Relaxed structures from a DFT study of atomic Cl adsorbed on α-cristobalite SiO2(101) with 4.9 OCH3 per nm²

They can include metastable forms and reference structures, such as a clean host or a free molecule. Learned potentials proposed many of the starting structures, and made any amorphous part.

A slab (C8H32O64Si32), relaxed in r2SCAN+rVV10 with the first 40 atoms held:
136
Lattice="12.8567 0 0 -2.0524 12.6918 0 0 0 27" pbc="T T F"
H 7.08 2.814 5
H 3.353 5.987 5
H -0.375 9.16 5
H 8.755 12.333 5
H 1.73 0.184 5.474
H 10.859 3.357 5.474
H 7.132 6.53 5.474
H 3.405 9.703 5.474
O 5.86 1.102 6.332
O 2.133 4.275 6.332
O 11.262 7.448 6.332
O 7.535 10.621 6.332
Si 6.589 2.542 6.355
Si 2.862 5.715 6.355
Si -0.866 8.888 6.355
Si 8.264 12.061 6.355
Si 2.254 0.294 6.843
O 9.267 0.518 6.773
Si 11.383 3.467 6.843
O 5.539 3.691 6.773
Si 7.656 6.64 6.843
O 1.812 6.864 6.773
Si 3.929 9.813 6.843
O 10.941 10.037 6.773
O 0 2.816 6.898
O 9.129 5.989 6.898
O 5.402 9.162 6.898
O 1.675 12.335 6.898
Si 5.232 0.017 7.345
O 2.383 1.84 7.29
Si 1.505 3.19 7.345
O 11.512 5.013 7.29
Si 10.634 6.363 7.345
O 7.785 8.186 7.29
Si 6.907 9.536 7.345
O 4.058 11.358 7.29
O 7.806 2.577 7.414
O 4.078 5.75 7.414
O 0.351 8.923 7.414
O 9.48 12.096 7.414
Si 9.105 1.718 7.844
Si 5.377 4.891 7.844
Si 1.65 8.064 7.844
Si 10.779 11.237 7.844
O 10.407 2.675 7.865
O 6.679 5.848 7.865
O 2.952 9.02 7.865
O -0.776 12.194 7.865
O 5.26 0.653 8.831
O 1.532 3.827 8.831
O 10.661 7 8.83
O 6.935 10.173 8.83
O 8.912 1.116 9.328
O 5.182 4.289 9.328
O 1.455 7.46 9.327
O 10.586 10.633 9.327
Si 4.69 0.405 10.319
O 0.189 2.161 10.321
Si 0.963 3.579 10.319
O 9.32 5.333 10.319
Si 10.093 6.753 10.319
O 5.592 8.506 10.317
Si 6.365 9.925 10.319
O 1.863 11.679 10.32
O 3.67 1.586 10.725
O -0.057 4.76 10.725
O 9.072 7.932 10.725
O 5.345 11.105 10.724
Si 9.52 1.293 10.816
Si 5.792 4.465 10.814
Si 2.065 7.636 10.813
Si -1.662 10.81 10.814
O 10.986 0.626 10.922
O 7.257 3.797 10.917
O 3.53 6.968 10.916
O -0.197 10.142 10.919
O 9.666 2.854 11.204
O 5.939 6.027 11.203
O 2.214 9.198 11.198
O -1.513 12.372 11.199
Si 12.503 1.021 11.325
Si 8.773 4.196 11.323
Si 5.046 7.368 11.321
Si 1.321 10.539 11.323
O 5.902 0.443 11.387
O 2.176 3.618 11.386
O 11.305 6.791 11.386
O 7.577 9.962 11.387
O 8.521 0.549 11.844
Si 3.48 2.772 11.814
O 4.795 3.722 11.844
Si -0.247 5.946 11.814
O 1.067 6.895 11.844
Si 8.882 9.118 11.814
O 10.196 10.069 11.843
Si 5.156 12.291 11.813
O -0.24 1.601 12.833
O 8.88 4.785 12.828
O 5.153 7.958 12.826
O 1.431 11.119 12.832
O 3.203 2.224 13.308
O -0.525 5.397 13.308
O 8.607 8.57 13.309
O 4.881 11.741 13.308
H 4.378 0.556 13.719
H 0.649 3.728 13.718
H 9.787 6.906 13.723
H 6.064 10.08 13.723
H 1.042 0.306 13.833
H 2.723 9.841 13.839
H 10.09 3.456 13.871
H 6.346 6.613 13.867
C 0.076 0.798 13.967
C 9.136 3.978 13.973
C 5.402 7.153 13.973
C 1.747 10.316 13.965
H 12.16 0.043 14.14
C 4.193 1.563 14.096
H 5.131 2.124 14.096
H 8.337 3.247 14.126
C 0.465 4.736 14.095
H 1.404 5.296 14.095
H 4.59 6.437 14.134
C 9.6 7.914 14.097
H 10.538 8.477 14.092
H 0.986 9.546 14.126
C 5.875 11.088 14.096
H 6.811 11.653 14.092
H 0.129 1.458 14.833
H 9.183 4.64 14.839
H 5.467 7.817 14.835
H 1.78 10.972 14.835
H 3.814 1.505 15.117
H 0.087 4.678 15.116
H 9.225 7.859 15.119
H 5.499 11.033 15.118
